Relaxed structures from a DFT study of Sr on C's site in SiC (P63mc)

They can include metastable forms and reference structures, such as a clean host or a free molecule. Learned potentials proposed many of the starting structures, and made any amorphous part.

A periodic cell (C47Si48Sr, charge +5, atomic moments summing to 0.4 μB), relaxed in r2SCAN:
96
Lattice="0 0 10.0772 9.2335 5.3309 0 0 10.6619 0" pbc="T T T"
Si 3.078 5.345 0.004
Si 1.544 7.978 0.005
Si 4.592 7.991 0.005
Si 6.142 10.675 0.004
Si 4.629 13.32 0.004
Si 7.677 13.309 0.005
Si 9.227 7.104 1.774
C 1.547 2.671 1.869
C 4.612 2.665 1.887
C 3.075 5.327 1.887
C 6.151 5.328 1.889
C 1.531 7.989 1.887
C 4.608 7.995 1.887
C 7.673 8.001 1.872
C 3.068 10.66 1.89
C 6.145 10.659 1.887
C 9.227 10.655 1.89
C 7.689 13.32 1.888
C 9.227 15.972 1.872
Si 4.61 4.439 2.504
Si 1.536 4.462 2.489
Si 3.07 7.104 2.496
Si 6.126 7.095 2.489
Si 1.55 9.753 2.49
Si 4.608 9.77 2.505
Si 7.683 9.794 2.49
Si 3.093 12.427 2.489
Si 6.148 12.435 2.496
Si 9.226 12.433 2.505
Si 7.668 15.085 2.489
C 4.626 4.448 4.404
C 7.671 4.435 4.398
C 1.531 4.454 4.398
C 3.071 7.104 4.391
C 6.137 7.09 4.397
C 1.551 9.761 4.396
C 4.593 9.78 4.404
C 7.691 9.791 4.396
C 3.084 12.426 4.397
C 6.148 12.435 4.391
C 9.227 12.415 4.404
Sr 9.197 7.087 4.463
Si 3.128 5.378 5.045
Si 1.551 7.922 5.045
Si 4.54 8.015 5.047
Si 6.097 10.71 5.045
Si 4.682 13.347 5.045
Si 7.672 13.251 5.047
Si 6.144 5.324 5.066
Si 3.076 10.654 5.065
Si 9.226 10.664 5.065
Si 2.182 3.037 5.304
Si 7.02 8.38 5.309
Si 9.228 15.217 5.31
C 1.529 2.66 6.946
C 3.077 5.338 6.926
C 6.143 5.323 6.929
C 9.225 5.33 6.947
C 1.54 7.981 6.926
C 4.594 7.991 6.929
C 7.69 7.989 6.947
C 3.075 10.656 6.929
C 6.142 10.671 6.927
C 9.227 10.663 6.929
C 4.622 13.322 6.926
C 7.679 13.311 6.929
Si 3.136 3.587 7.605
Si 1.537 6.209 7.575
Si 4.614 6.223 7.575
Si 7.659 6.198 7.555
Si 3.064 8.881 7.575
Si 6.088 8.916 7.604
Si 9.227 8.914 7.555
Si 1.561 11.53 7.555
Si 7.684 11.539 7.575
Si 4.606 11.553 7.575
Si 9.226 14.14 7.604
Si 6.158 14.211 7.574
C 1.535 0.885 9.438
C 7.686 6.214 9.438
C 9.229 8.883 9.438
C 3.102 3.568 9.462
C 1.536 6.21 9.456
C 4.614 6.222 9.457
C 3.066 8.883 9.457
C 6.122 8.899 9.462
C 7.687 11.541 9.457
C 4.607 11.552 9.456
C 6.157 14.212 9.457
C 9.229 14.179 9.462
Si 1.57 2.683 9.986
Si 7.652 8.013 9.985
Si 9.226 15.947 9.986
Si 6.14 5.322 10.073
Si 3.08 10.653 10.074
Si 9.227 10.669 10.074

A periodic cell (C47Si48Sr, charge +1, atomic moments summing to 0.6 μB), relaxed in r2SCAN:
96
Lattice="0 0 10.0772 9.2335 5.3309 0 0 10.6619 0" pbc="T T T"
Si 1.514 2.688 0.004
Si 4.602 2.683 0.017
Si 3.068 5.336 0.022
Si 6.131 5.338 0.014
Si 4.629 7.997 0.003
Si 7.684 8.029 0.013
Si 6.155 10.681 0.023
Si 9.22 10.68 0.017
Si 7.67 13.352 0.005
Sr 0.597 10.34 1.327
C 1.534 7.962 1.848
C 1.503 2.664 1.899
C 4.596 2.682 1.895
C 3.049 5.337 1.894
C 6.072 5.357 1.894
C 4.651 7.983 1.854
C 7.636 8.068 1.893
C 3.118 10.695 1.851
C 6.143 10.691 1.895
C 9.217 10.683 1.895
C 7.682 13.367 1.9
Si 3.061 1.788 2.523
Si 1.519 4.46 2.516
Si 4.563 4.452 2.52
Si 3.11 7.12 2.534
Si 6.138 7.123 2.512
Si 4.628 9.747 2.536
Si 7.665 9.826 2.52
Si 6.133 12.457 2.517
Si 9.221 12.462 2.522
Si 7.526 4.48 2.651
Si 9.117 7.253 2.657
Si 2.329 9.324 2.891
C 3.061 1.789 4.419
C 4.593 4.447 4.413
C 1.525 4.463 4.409
C 3.082 7.083 4.438
C 6.149 7.119 4.414
C 4.646 9.794 4.439
C 7.685 9.804 4.413
C 6.138 12.451 4.41
C 9.222 12.461 4.418
C 7.635 4.444 4.52
C 9.209 7.17 4.522
C 1.543 9.78 4.499
Si 1.537 2.711 5.041
Si 4.607 2.68 5.034
Si 9.201 5.358 4.995
Si 4.613 8.007 5.041
Si 9.224 10.678 5.033
Si 7.662 13.321 5.04
Si 3.067 5.324 5.052
Si 6.102 5.348 5.05
Si 1.542 7.964 5.068
Si 7.658 8.047 5.051
Si 3.114 10.689 5.069
Si 6.162 10.687 5.052
C 1.544 2.719 6.913
C 4.608 2.684 6.927
C 3.064 5.332 6.939
C 6.097 5.345 6.923
C 1.55 7.973 6.927
C 4.607 8.011 6.932
C 7.661 8.053 6.923
C 3.112 10.678 6.927
C 6.154 10.685 6.938
C 9.221 10.674 6.927
C 7.659 13.31 6.914
C 9.217 5.349 7.03
Si 1.65 0.98 7.476
Si 7.541 6.317 7.489
Si 9.218 14.09 7.477
Si 3.083 3.579 7.577
Si 6.137 3.567 7.562
Si 1.534 6.197 7.566
Si 4.575 6.238 7.573
Si 3.08 8.893 7.553
Si 6.127 8.925 7.573
Si 9.222 8.909 7.562
Si 7.685 11.547 7.577
Si 4.642 11.581 7.565
Si 9.185 5.368 8.99
C 1.561 0.925 9.347
C 1.53 6.21 9.449
C 7.646 6.258 9.402
C 3.082 8.893 9.439
C 4.632 11.579 9.449
C 9.221 14.198 9.35
C 3.065 3.561 9.466
C 6.143 3.573 9.455
C 4.6 6.226 9.455
C 6.151 8.911 9.455
C 9.22 8.901 9.454
C 7.693 11.573 9.466
Si 1.561 7.969 10.038
Si 3.125 10.67 10.036

A periodic cell (C47Si48Sr, atomic moments summing to 0.9 μB), relaxed in r2SCAN:
96
Lattice="0 0 10.0772 9.2335 5.3309 0 0 10.6619 0" pbc="T T T"
Si 4.604 2.658 0.025
Si 3.075 5.33 0.031
Si 6.151 5.313 0.007
Si 1.542 7.981 0.019
Si 4.606 7.988 0.024
Si 3.061 10.642 0.006
Si 6.133 10.664 0.029
Si 9.22 10.68 0.011
Si 7.671 13.316 0.021
Sr 0.008 0.664 1.334
C 1.565 2.691 1.865
C 3.074 5.315 1.904
C 6.159 5.311 1.905
C 1.554 7.923 1.902
C 4.606 7.981 1.902
C 7.642 8.015 1.852
C 3.038 10.638 1.909
C 6.127 10.645 1.903
C 9.218 10.707 1.865
C 4.599 13.309 1.904
C 7.656 13.252 1.903
Si 3.054 1.764 2.535
Si 4.599 4.423 2.529
Si 1.501 4.472 2.548
Si 3.089 7.066 2.531
Si 6.149 7.094 2.532
Si 4.603 9.758 2.527
Si 7.699 9.801 2.545
Si 6.117 12.401 2.531
Si 9.219 12.429 2.523
Si 1.568 9.621 2.66
Si 7.632 14.959 2.651
Si 9.217 8.02 2.909
C 3.058 1.767 4.43
C 4.599 4.432 4.419
C 1.55 4.472 4.449
C 3.079 7.095 4.421
C 6.148 7.101 4.428
C 4.607 9.763 4.417
C 7.653 9.805 4.447
C 6.127 12.43 4.42
C 9.22 12.443 4.422
C 9.221 7.122 4.518
C 1.553 9.734 4.526
C 7.65 15.066 4.521
Si 4.604 2.661 5.047
Si 4.604 7.991 5.046
Si 9.215 15.971 5.025
Si 1.557 2.696 5.082
Si 3.084 5.337 5.066
Si 6.119 5.319 5.053
Si 1.547 7.951 5.063
Si 7.649 8.027 5.083
Si 3.092 10.646 5.052
Si 6.121 10.671 5.066
Si 9.22 10.667 5.053
Si 7.662 13.287 5.06
C 1.543 2.7 6.94
C 4.604 2.659 6.937
C 3.075 5.325 6.95
C 6.097 5.316 6.923
C 1.552 7.941 6.93
C 4.597 7.988 6.938
C 7.65 8.041 6.938
C 3.104 10.645 6.921
C 6.124 10.664 6.95
C 9.216 10.658 6.941
C 7.657 13.281 6.931
C 9.216 15.978 7.033
Si 7.554 6.287 7.469
Si 1.65 11.605 7.476
Si 9.228 14.041 7.497
Si 6.139 3.545 7.566
Si 3.095 3.568 7.574
Si 1.537 6.182 7.576
Si 4.593 6.22 7.582
Si 3.065 8.874 7.565
Si 6.109 8.905 7.574
Si 9.216 8.895 7.556
Si 7.67 11.518 7.579
Si 4.615 11.555 7.581
Si 9.223 15.936 8.979
C 7.654 6.235 9.349
C 1.562 11.562 9.35
C 9.22 8.895 9.446
C 9.227 14.158 9.41
C 3.088 3.562 9.46
C 1.541 6.209 9.463
C 4.615 6.217 9.474
C 3.066 8.875 9.46
C 6.119 8.9 9.457
C 7.672 11.544 9.464
C 4.596 11.55 9.474
C 6.148 14.207 9.461
Si 1.546 2.707 10.043
Si 7.658 8.037 10.039

A periodic cell (C47Si48Sr, charge -2), relaxed in r2SCAN:
96
Lattice="0 0 10.0772 9.2335 5.3309 0 0 10.6619 0" pbc="T T T"
Si 3.078 5.341 0.021
Si 1.533 8.003 0.001
Si 6.144 10.672 0.018
Si 9.228 10.667 0.008
Si 7.697 13.336 0.003
C 4.529 2.632 1.843
C 6.137 5.37 1.839
C 4.701 7.965 1.84
C 3.084 10.71 1.841
C 1.571 2.759 1.876
C 3.079 5.347 1.893
C 1.544 7.928 1.877
C 7.647 8.093 1.866
C 6.132 10.681 1.891
C 9.228 10.657 1.889
C 7.688 13.262 1.876
Si 9.221 7.286 2.448
Sr 0.002 9.977 2.387
Si 3.03 1.777 2.495
Si 4.586 4.397 2.526
Si 1.553 4.483 2.516
Si 3.154 7.117 2.534
Si 6.195 7.103 2.491
Si 4.63 9.725 2.529
Si 7.662 9.815 2.514
Si 9.231 12.394 2.523
Si 6.073 12.45 2.534
Si 6.837 3.982 2.834
Si 2.394 9.312 2.839
C 0 1.781 4.404
C 1.525 4.447 4.412
C 4.571 4.441 4.44
C -0.001 7.113 4.428
C 3.09 7.072 4.441
C 6.165 7.096 4.405
C 4.659 9.774 4.442
C 7.698 9.778 4.409
C 3.063 12.428 4.409
C 6.139 12.406 4.44
C 7.644 4.413 4.474
C 1.585 9.742 4.48
Si 1.525 2.668 5.022
Si 4.604 2.659 5.043
Si 4.626 7.991 5.039
Si 7.707 7.997 5.017
Si 9.23 10.658 5.039
Si 3.056 5.316 5.067
Si 6.114 5.332 5.077
Si 9.231 5.34 5.075
Si 1.559 7.962 5.09
Si 3.119 10.665 5.08
Si 6.171 10.652 5.066
Si 7.672 13.294 5.089
C 1.535 2.682 6.905
C 4.605 2.663 6.933
C 3.063 5.331 6.947
C 6.13 5.33 6.937
C 9.228 5.331 6.934
C 1.548 7.985 6.948
C 4.623 7.995 6.931
C 7.694 8.014 6.898
C 3.093 10.664 6.941
C 6.165 10.664 6.944
C 9.231 10.667 6.932
C 7.681 13.315 6.948
Si 1.556 0.912 7.535
Si 7.667 6.245 7.527
Si 3.071 3.56 7.563
Si 6.144 3.552 7.566
Si 1.533 6.216 7.587
Si 4.601 6.223 7.573
Si -0.001 8.864 7.559
Si 3.085 8.885 7.567
Si 6.16 8.891 7.561
Si 9.23 8.888 7.552
Si 7.695 11.544 7.586
Si 4.628 11.552 7.572
C 1.575 0.936 9.385
C 3.075 3.576 9.44
C 4.606 6.224 9.446
C 7.644 6.269 9.379
C 0.001 8.867 9.41
C 6.151 8.907 9.436
C 9.231 8.892 9.446
C 4.62 11.556 9.444
C 6.149 3.555 9.457
C 1.533 6.221 9.466
C 3.08 8.891 9.458
C 7.692 11.552 9.466
Si 9.222 5.412 9.954
Si 1.547 2.684 10.075
Si 4.587 2.663 10.073
Si 6.16 5.343 10.064
Si 4.636 7.994 10.071
Si 7.676 8.016 10.068
Si 3.064 10.68 10.066

A periodic cell (C91Si92Sr, atomic moments summing to 1.1 μB), relaxed in r2SCAN:
184
Lattice="1.5389 7.9964 10.0772 10.7724 7.9964 0 -9.2335 10.6619 0" pbc="T T T"
Si 1.532 2.678 0
Si 3.079 5.338 0.009
Si 6.153 5.335 0.002
Si 1.54 8.001 0.002
Si 4.609 8 0.003
Si -6.148 10.653 0
Si 0.005 10.665 0.001
Si 3.085 10.664 0.002
Si 6.162 10.662 0
Si -4.616 13.331 0.001
Si 1.544 13.328 0
C 9.181 10.683 1.842
C 1.612 2.747 1.891
C 0.001 5.42 1.852
C 3.092 5.37 1.892
C -4.566 7.973 1.861
C -1.533 8.022 1.885
C 1.549 8.023 1.887
C 4.604 8.012 1.888
C 7.624 8.002 1.867
C -6.045 10.674 1.897
C -3.033 10.669 1.882
C 0.021 10.67 1.886
C 3.091 10.67 1.888
C 6.166 10.658 1.888
C -4.583 13.349 1.887
C -1.538 13.313 1.884
C 1.55 13.327 1.887
C 4.641 13.291 1.884
C 7.692 13.345 1.88
C -0.024 15.927 1.868
C 3.084 15.927 1.852
C -3.076 15.998 1.887
Sr 2.252 19.078 2.238
Si -0.107 17.707 2.447
Si -1.534 4.501 2.516
Si 1.534 4.527 2.534
Si -3.054 7.108 2.508
Si 3.081 7.134 2.518
Si 6.13 7.115 2.516
Si 0.006 7.154 2.504
Si -4.526 9.748 2.529
Si -1.512 9.787 2.516
Si 1.557 9.788 2.517
Si 4.626 9.782 2.52
Si 7.7 9.764 2.512
Si -3.057 12.435 2.519
Si 0.01 12.445 2.513
Si 3.088 12.438 2.521
Si 6.178 12.425 2.519
Si -6.08 12.485 2.543
Si 4.674 15.044 2.515
Si -4.611 15.127 2.518
Si -1.549 15.085 2.514
Si 1.537 15.103 2.517
Si 10.741 10.744 2.834
Si 3.882 17.262 2.832
C 1.561 4.476 4.434
C 0.004 7.124 4.401
C 3.085 7.122 4.412
C -4.584 9.777 4.431
C -1.524 9.781 4.409
C 1.547 9.782 4.41
C 4.622 9.78 4.417
C 7.704 9.772 4.412
C -6.145 12.446 4.431
C -3.07 12.443 4.413
C 0.005 12.448 4.405
C 3.082 12.438 4.418
C 6.163 12.434 4.416
C 9.21 12.462 4.425
C -4.606 15.111 4.41
C -1.537 15.106 4.408
C 1.545 15.11 4.415
C 4.628 15.078 4.426
C 7.698 15.11 4.403
C -3.081 17.775 4.412
C -0.012 17.762 4.402
C 3.127 17.75 4.456
C 1.549 20.485 4.452
Si -0.007 5.347 5.029
Si -1.538 8 5.022
Si 1.543 8.005 5.028
Si 4.619 8.005 5.042
Si -3.051 10.671 5.047
Si 0.011 10.674 5.026
Si 3.082 10.662 5.042
Si 6.162 10.66 5.038
Si -4.598 13.34 5.045
Si -1.532 13.334 5.034
Si 1.543 13.329 5.035
Si 4.625 13.306 5.05
Si 7.682 13.343 5.049
Si -6.131 16.013 5.042
Si -3.069 16 5.035
Si -0.003 15.996 5.032
Si 6.168 15.988 5.043
Si 1.521 18.65 5.046
Si -1.539 18.655 5.032
Si 9.205 10.686 5.079
Si 3.083 15.955 5.086
Si 4.661 18.675 5.089
Si 3.111 21.36 5.085
C 1.532 7.994 6.916
C -3.068 10.668 6.929
C 0.003 10.677 6.907
C 3.077 10.659 6.934
C 6.158 10.663 6.929
C -4.607 13.331 6.928
C -1.534 13.333 6.919
C 1.543 13.331 6.925
C 4.619 13.32 6.936
C 7.685 13.332 6.936
C 10.76 13.325 6.908
C -6.135 15.994 6.92
C -3.071 15.998 6.924
C 0.006 15.996 6.922
C 6.154 15.993 6.927
C 9.219 15.989 6.901
C -4.618 18.662 6.934
C -1.538 18.664 6.924
C 1.55 18.665 6.922
C -0.008 21.331 6.947
C 3.083 15.986 6.951
C 4.632 18.666 6.953
C 3.092 21.334 6.95
Si -0.027 8.897 7.505
Si -7.696 16.856 7.51
Si 3.071 8.882 7.565
Si 4.618 11.546 7.564
Si -1.534 11.559 7.555
Si 1.539 11.554 7.555
Si 7.687 11.558 7.57
Si -3.069 14.221 7.554
Si 0.001 14.22 7.553
Si 3.083 14.207 7.569
Si 6.153 14.218 7.567
Si 9.229 14.219 7.55
Si -4.608 16.887 7.559
Si -1.533 16.887 7.551
Si 1.539 16.88 7.561
Si 4.624 16.881 7.569
Si 7.692 16.885 7.552
Si -0.003 19.549 7.558
Si -3.077 19.55 7.56
Si 3.088 19.554 7.569
Si 6.173 19.555 7.571
Si 1.538 22.217 7.56
Si 4.634 22.219 7.567
C -1.54 11.56 9.444
C -3.075 14.215 9.443
C -0.005 14.226 9.442
C 9.231 14.216 9.446
C -1.534 16.888 9.443
C 7.674 16.885 9.441
C 10.696 16.906 9.371
C 0.003 19.543 9.447
C 1.533 22.193 9.446
C 3.063 24.8 9.378
C 3.043 8.866 9.481
C 4.617 11.55 9.458
C 1.536 11.56 9.453
C 3.085 14.22 9.451
C 6.153 14.219 9.457
C -4.611 16.879 9.456
C 1.541 16.887 9.451
C 4.614 16.885 9.455
C 3.083 19.547 9.456
C 6.163 19.548 9.456
C -3.079 19.551 9.456
C -1.541 22.215 9.458
C 4.628 22.206 9.454
Si 12.164 15.91 9.883
Si -0.007 10.663 10.056
Si -1.537 13.334 10.073
Si 1.536 13.354 10.068
Si -3.06 15.985 10.066
Si 0.001 15.999 10.075
Si 9.201 15.999 10.063
Si -1.533 18.659 10.074
Si -0.003 21.316 10.076
Si 6.167 21.319 10.076
Si 1.527 23.961 10.064
Si 4.619 23.983 10.058

A periodic cell (C91Si92Sr, charge +2), relaxed in r2SCAN:
184
Lattice="1.5389 7.9964 10.0772 10.7724 7.9964 0 -9.2335 10.6619 0" pbc="T T T"
Si -3.073 5.321 0.005
Si 0.003 5.331 0.006
Si 3.078 5.336 0.004
Si -4.611 7.991 0.005
Si -1.537 7.991 0.01
Si 1.534 7.996 0.009
Si 4.596 7.992 0.009
Si -6.141 10.654 -0.001
Si -3.071 10.657 0.009
Si 0.005 10.663 0.014
Si 3.08 10.663 0.01
Si 6.157 10.662 0.009
Si -4.612 13.328 0.006
Si -1.551 13.315 0.01
Si 1.542 13.332 0.009
Si 4.62 13.336 0.011
Sr 0.91 18.301 1.306
C 7.636 8 1.837
C -0.027 15.947 1.84
C -3.14 15.958 1.845
C 1.613 2.703 1.884
C 0.003 5.317 1.895
C 3.077 5.349 1.893
C -4.618 7.996 1.89
C -1.541 7.989 1.897
C 1.529 7.995 1.898
C 4.595 7.996 1.893
C 9.308 10.558 1.889
C -6.082 10.691 1.889
C -3.054 10.657 1.892
C 0.014 10.666 1.899
C 3.083 10.669 1.897
C 6.167 10.661 1.893
C -4.593 13.325 1.891
C -1.546 13.313 1.891
C 7.704 13.297 1.887
C 1.542 13.352 1.892
C 4.606 13.353 1.893
C 3.028 16.107 1.893
Si -1.523 4.407 2.513
Si 1.562 4.471 2.521
Si -3.078 7.09 2.514
Si -0.003 7.104 2.521
Si 3.068 7.119 2.521
Si 6.119 7.058 2.528
Si 7.698 9.746 2.527
Si -4.568 9.771 2.527
Si -1.524 9.772 2.518
Si 1.545 9.773 2.52
Si 4.621 9.769 2.518
Si -3.064 12.43 2.527
Si 6.149 12.441 2.521
Si -6.1 12.458 2.533
Si -0.001 12.452 2.518
Si 3.073 12.451 2.518
Si -4.629 15.095 2.507
Si -1.599 15.097 2.533
Si 1.516 15.129 2.532
Si 4.604 15.136 2.523
Si 3.259 17.855 2.678
Si 1.709 20.543 2.673
Si -0.814 17.303 2.903
C 1.547 4.439 4.413
C -0.002 7.103 4.429
C 3.069 7.108 4.43
C -4.608 9.774 4.42
C -1.535 9.773 4.41
C 1.542 9.771 4.429
C 4.617 9.775 4.411
C 7.699 9.76 4.42
C -6.144 12.439 4.428
C -3.075 12.431 4.422
C 0.003 12.449 4.41
C 6.147 12.435 4.411
C 9.224 12.42 4.399
C 3.072 12.453 4.407
C -4.611 15.095 4.403
C -1.546 15.073 4.443
C 1.533 15.121 4.426
C 4.604 15.112 4.411
C 7.68 15.094 4.4
C -3.104 17.771 4.434
C -0.014 17.761 4.49
C 3.117 17.774 4.506
C 1.564 20.462 4.501
Si -0.011 5.309 5.006
Si -1.562 7.991 5.003
Si 1.538 7.997 5.019
Si 4.613 8.001 5.03
Si -3.072 10.662 5.041
Si -0.002 10.68 5.009
Si 3.085 10.682 5.01
Si 6.154 10.661 5.035
Si -4.603 13.327 5.047
Si 1.537 13.335 5.038
Si 4.612 13.332 5.032
Si 7.684 13.32 5.024
Si -6.137 15.981 5.013
Si -3.081 15.985 5.046
Si 6.148 15.993 5.033
Si 9.224 10.66 5.059
Si -1.542 13.311 5.059
Si -0.007 15.959 5.107
Si 3.079 15.984 5.072
Si -1.57 18.667 5.101
Si 1.549 18.66 5.06
Si 4.653 18.672 5.091
Si 3.114 21.337 5.083
C -3.075 10.663 6.931
C -0.006 10.695 6.891
C 3.09 10.703 6.896
C 6.156 10.662 6.925
C -4.606 13.325 6.938
C -1.536 13.322 6.947
C 1.539 13.33 6.929
C 4.615 13.337 6.921
C 7.685 13.321 6.912
C 10.742 13.295 6.884
C -6.126 15.971 6.895
C -3.076 15.99 6.936
C 3.073 15.988 6.95
C 6.141 15.993 6.918
C 9.192 15.98 6.883
C -4.584 18.656 6.912
C 1.54 18.654 6.945
C -0.01 21.313 6.934
C 1.544 8 7.015
C 0 15.979 6.971
C -1.541 18.658 6.965
C 4.631 18.664 6.961
C 3.096 21.326 6.955
Si -0.133 8.956 7.453
Si 3.219 8.974 7.477
Si 1.541 11.563 7.548
Si 9.213 14.205 7.528
Si -7.697 16.73 7.455
Si 7.66 16.886 7.542
Si 1.53 22.181 7.549
Si 7.691 11.547 7.558
Si -1.547 11.559 7.567
Si 4.635 11.575 7.555
Si -3.071 14.214 7.57
Si 0.001 14.204 7.582
Si 3.077 14.215 7.571
Si 6.149 14.221 7.55
Si -4.604 16.879 7.553
Si -1.541 16.874 7.58
Si 1.539 16.879 7.582
Si 4.611 16.88 7.571
Si 0.004 19.54 7.577
Si 3.084 19.543 7.578
Si -3.061 19.557 7.576
Si 6.166 19.551 7.579
Si 4.638 22.2 7.574
Si 1.57 8.016 8.964
C 10.734 16.886 9.328
C 3.064 24.843 9.331
C 3.108 8.902 9.396
C 1.546 11.545 9.446
C 6.145 14.22 9.439
C 9.212 14.205 9.421
C -4.615 16.887 9.448
C 7.664 16.889 9.434
C -1.54 22.203 9.443
C 1.532 22.187 9.438
C -1.525 11.532 9.466
C 4.621 11.551 9.451
C -3.072 14.212 9.462
C 0.003 14.207 9.469
C 3.076 14.213 9.462
C -1.539 16.877 9.467
C 1.538 16.882 9.47
C 4.608 16.882 9.461
C -3.078 19.547 9.464
C 0.003 19.541 9.463
C 3.082 19.551 9.467
C 6.161 19.555 9.469
C 4.618 22.233 9.47
Si 9.16 15.979 10.018
Si 1.488 23.937 10.022
Si 0.024 10.649 10.058
Si 3.083 10.677 10.072
Si 7.661 13.309 10.065
Si 4.621 24.016 10.063

A periodic cell (C91Si92Sr, charge +4), relaxed in r2SCAN:
184
Lattice="1.5389 7.9964 10.0772 10.7724 7.9964 0 -9.2335 10.6619 0" pbc="T T T"
Si -3.073 5.323 0.007
Si 0 5.327 0.007
Si 3.07 5.333 0.003
Si -4.615 7.988 0.008
Si -1.54 7.989 0.012
Si 1.529 7.993 0.005
Si -6.142 10.649 0.002
Si -3.077 10.65 0.01
Si 0.003 10.656 0.014
Si 3.076 10.666 0.01
Si 6.157 10.667 0.008
Si -4.619 13.323 0.007
Si 1.544 13.328 0.01
Si 4.622 13.334 0.014
Sr 0.94 18.309 1.297
C 1.616 2.7 1.885
C 0.003 5.312 1.897
C 3.089 5.346 1.895
C -4.627 7.993 1.892
C -1.543 7.986 1.899
C 1.524 7.995 1.896
C 4.562 8.017 1.881
C 7.624 7.958 1.885
C 9.299 10.542 1.89
C -3.058 10.65 1.892
C -6.081 10.69 1.891
C 0.011 10.662 1.9
C 3.077 10.676 1.899
C 6.174 10.653 1.895
C -4.59 13.331 1.892
C -1.548 13.274 1.877
C 4.61 13.35 1.897
C 7.705 13.297 1.889
C 1.536 13.357 1.895
C -3.095 15.982 1.882
C -0.071 15.955 1.89
C 3.009 16.105 1.895
Si -1.525 4.408 2.519
Si 1.563 4.468 2.522
Si -3.08 7.091 2.517
Si -0.007 7.102 2.519
Si 3.044 7.114 2.52
Si 6.021 7.101 2.498
Si -4.569 9.764 2.531
Si -1.527 9.767 2.519
Si 1.541 9.772 2.52
Si 4.614 9.794 2.517
Si -3.079 12.409 2.528
Si 0.011 12.433 2.521
Si 6.156 12.442 2.527
Si -6.1 12.458 2.54
Si 3.075 12.457 2.521
Si -1.61 14.989 2.509
Si -4.629 15.091 2.526
Si 4.605 15.129 2.532
Si 7.694 9.752 2.555
Si 1.518 15.118 2.56
Si 3.277 17.842 2.691
Si 1.708 20.563 2.686
Si -0.783 17.32 2.922
C 1.548 4.437 4.414
C 0 7.101 4.43
C 3.078 7.108 4.429
C -4.609 9.773 4.423
C -1.538 9.771 4.41
C 1.542 9.77 4.43
C 4.622 9.777 4.408
C 7.699 9.765 4.438
C -6.144 12.438 4.434
C -3.072 12.437 4.419
C 0.002 12.448 4.408
C 6.149 12.437 4.416
C 9.224 12.42 4.404
C 3.074 12.45 4.41
C -4.608 15.097 4.412
C -1.539 15.117 4.412
C 1.537 15.114 4.442
C 4.604 15.111 4.418
C 7.681 15.093 4.404
C -3.06 17.756 4.399
C -0.03 17.751 4.487
C 3.114 17.771 4.512
C 1.56 20.46 4.51
Si -0.011 5.31 5.005
Si -1.563 7.99 5.003
Si 1.535 7.997 5.018
Si 4.62 8.008 5.013
Si -3.071 10.659 5.045
Si -0.006 10.674 5.01
Si 3.084 10.681 5.012
Si 6.15 10.672 5.046
Si -1.536 13.308 5.047
Si 1.54 13.321 5.049
Si 4.613 13.331 5.038
Si 7.684 13.321 5.029
Si -6.142 15.979 5.019
Si 6.15 15.991 5.039
Si 9.226 10.67 5.073
Si -4.604 13.323 5.056
Si 0.015 15.944 5.127
Si -3.09 15.979 5.058
Si 3.086 15.98 5.084
Si -1.569 18.692 5.12
Si 1.561 18.665 5.067
Si 4.656 18.671 5.097
Si 3.116 21.338 5.091
C -3.08 10.663 6.934
C -0.009 10.694 6.893
C 3.091 10.699 6.896
C 6.156 10.661 6.932
C -4.608 13.321 6.942
C -1.539 13.335 6.933
C 1.538 13.327 6.935
C 4.613 13.336 6.927
C 7.683 13.318 6.919
C 10.74 13.288 6.888
C -6.129 15.965 6.899
C -3.077 15.991 6.935
C 6.138 15.992 6.927
C 9.185 15.977 6.887
C -4.574 18.648 6.893
C 1.533 18.649 6.941
C -0.012 21.309 6.945
C 1.541 7.994 7.02
C -0.004 15.982 6.973
C 3.071 15.988 6.953
C -1.539 18.651 6.968
C 4.626 18.663 6.963
C 3.091 21.322 6.96
Si -0.148 8.958 7.451
Si 3.225 8.97 7.468
Si 9.209 14.2 7.521
Si -7.702 16.716 7.456
Si 7.656 16.886 7.544
Si 7.69 11.547 7.564
Si -1.553 11.563 7.559
Si 1.54 11.559 7.55
Si 4.634 11.576 7.559
Si -3.076 14.213 7.572
Si 0.001 14.204 7.584
Si 3.076 14.215 7.574
Si 6.147 14.218 7.553
Si -4.608 16.875 7.555
Si -1.544 16.87 7.589
Si 1.541 16.876 7.589
Si 4.606 16.881 7.574
Si 0.005 19.536 7.583
Si 3.081 19.54 7.582
Si 6.161 19.547 7.586
Si -3.058 19.556 7.577
Si 1.528 22.177 7.556
Si 4.635 22.192 7.579
Si 1.565 8.009 8.931
C 10.727 16.873 9.347
C 3.101 8.891 9.393
C 1.543 11.538 9.447
C 9.206 14.198 9.424
C -4.621 16.884 9.448
C 7.664 16.885 9.447
C 3.052 24.838 9.351
C -1.527 11.535 9.46
C 4.617 11.548 9.455
C -3.073 14.212 9.462
C 0.001 14.206 9.468
C 3.072 14.209 9.464
C 6.145 14.215 9.451
C -1.545 16.873 9.47
C 1.533 16.879 9.472
C 4.602 16.886 9.463
C -3.082 19.544 9.463
C -0.002 19.532 9.464
C 3.075 19.551 9.47
C 6.16 19.553 9.475
C -1.545 22.202 9.456
C 1.528 22.187 9.451
C 4.618 22.228 9.473
Si 9.153 15.962 10.011
Si 1.472 23.935 10.016
Si 0.018 10.652 10.057
Si 3.08 10.672 10.071
Si 7.663 13.309 10.06
Si 6.12 15.991 10.066
Si -0.016 21.296 10.069
Si 4.622 24.006 10.066
